Relaxed crystal structures

Cs2LiIrCl6 (P-3m1), relaxed in r2SCAN+rVV10:
{"group": "P-3m1", "cell": {"a": 7.107, "c": 5.965}, "sites": [["Cs", "2d", "1/3", "2/3", 0.2472], ["Li", "1a", 0, 0, 0], ["Ir", "1b", 0, 0, 0.5], ["Cl", "6i", 0.1565, 0.8435, 0.73]]}

CsHgCl3 (Pm-3m), relaxed in r2SCAN+rVV10:
{"group": "Pm-3m", "cell": {"a": 5.282}, "sites": [["Cs", "1a", 0, 0, 0], ["Hg", "1b", 0.5, 0.5, 0.5], ["Cl", "3c", 0, 0.5, 0.5]]}

Cs4AgCl3 (Pm-3m), relaxed in r2SCAN+rVV10:
{"group": "Pm-3m", "cell": {"a": 7.025}, "sites": [["Ag", "1a", 0, 0, 0], ["Cs", "1b", 0.5, 0.5, 0.5], ["Cs", "3d", 0.5, 0, 0], ["Cl", "3c", 0, 0.5, 0.5]]}

CsICl (I4/mmm), relaxed in r2SCAN+rVV10:
{"group": "I4/mmm", "cell": {"a": 4.775, "c": 23.025}, "sites": [["I", "4e", 0, 0, 0.0606], ["Cl", "4e", 0, 0, 0.1912], ["Cs", "4e", 0, 0, 0.3391]]}

Cs2CdI2Cl4 (P4/mmm), relaxed in r2SCAN+rVV10:
{"group": "P4/mmm", "cell": {"a": 5.148, "c": 14.073}, "sites": [["Cd", "1a", 0, 0, 0], ["Cl", "2f", 0, 0.5, 0], ["Cl", "2g", 0, 0, 0.1848], ["I", "2g", 0, 0, 0.4027], ["Cs", "2h", 0.5, 0.5, 0.185]]}

CsBrCl (I4/mmm), relaxed in r2SCAN:
{"group": "I4/mmm", "cell": {"a": 4.811, "c": 21.735}, "sites": [["Br", "4e", 0, 0, 0.0562], ["Cl", "4e", 0, 0, 0.1871], ["Cs", "4e", 0, 0, 0.3461]]}

Cs3I2Cl3 (P4/mmm), relaxed in r2SCAN:
{"group": "P4/mmm", "cell": {"a": 4.902, "c": 15.606}, "sites": [["Cs", "1a", 0, 0, 0], ["Cl", "1c", 0.5, 0.5, 0], ["Cl", "2g", 0, 0, 0.2162], ["I", "2g", 0, 0, 0.4111], ["Cs", "2h", 0.5, 0.5, 0.2408]]}

Cs3I2Cl3 (P4/mmm), relaxed in r2SCAN+rVV10:
{"group": "P4/mmm", "cell": {"a": 4.824, "c": 15.439}, "sites": [["Cs", "1a", 0, 0, 0], ["Cl", "1c", 0.5, 0.5, 0], ["Cl", "2g", 0, 0, 0.2152], ["I", "2g", 0, 0, 0.4101], ["Cs", "2h", 0.5, 0.5, 0.2432]]}

Cs2MgI2Cl4 (P4/mmm), relaxed in r2SCAN:
{"group": "P4/mmm", "cell": {"a": 5.041, "c": 13.955}, "sites": [["Mg", "1a", 0, 0, 0], ["Cl", "2f", 0, 0.5, 0], ["Cl", "2g", 0, 0, 0.1787], ["I", "2g", 0, 0, 0.4021], ["Cs", "2h", 0.5, 0.5, 0.187]]}

Cs3Br2Cl3 (P4/mmm), relaxed in r2SCAN:
{"group": "P4/mmm", "cell": {"a": 4.878, "c": 14.882}, "sites": [["Cs", "1a", 0, 0, 0], ["Cl", "1c", 0.5, 0.5, 0], ["Cl", "2g", 0, 0, 0.2264], ["Br", "2g", 0, 0, 0.4188], ["Cs", "2h", 0.5, 0.5, 0.2553]]}

Cs2MgI2Cl4 (P4/mmm), relaxed in r2SCAN+rVV10:
{"group": "P4/mmm", "cell": {"a": 4.973, "c": 13.848}, "sites": [["Mg", "1a", 0, 0, 0], ["Cl", "2f", 0, 0.5, 0], ["Cl", "2g", 0, 0, 0.1799], ["I", "2g", 0, 0, 0.4013], ["Cs", "2h", 0.5, 0.5, 0.1901]]}
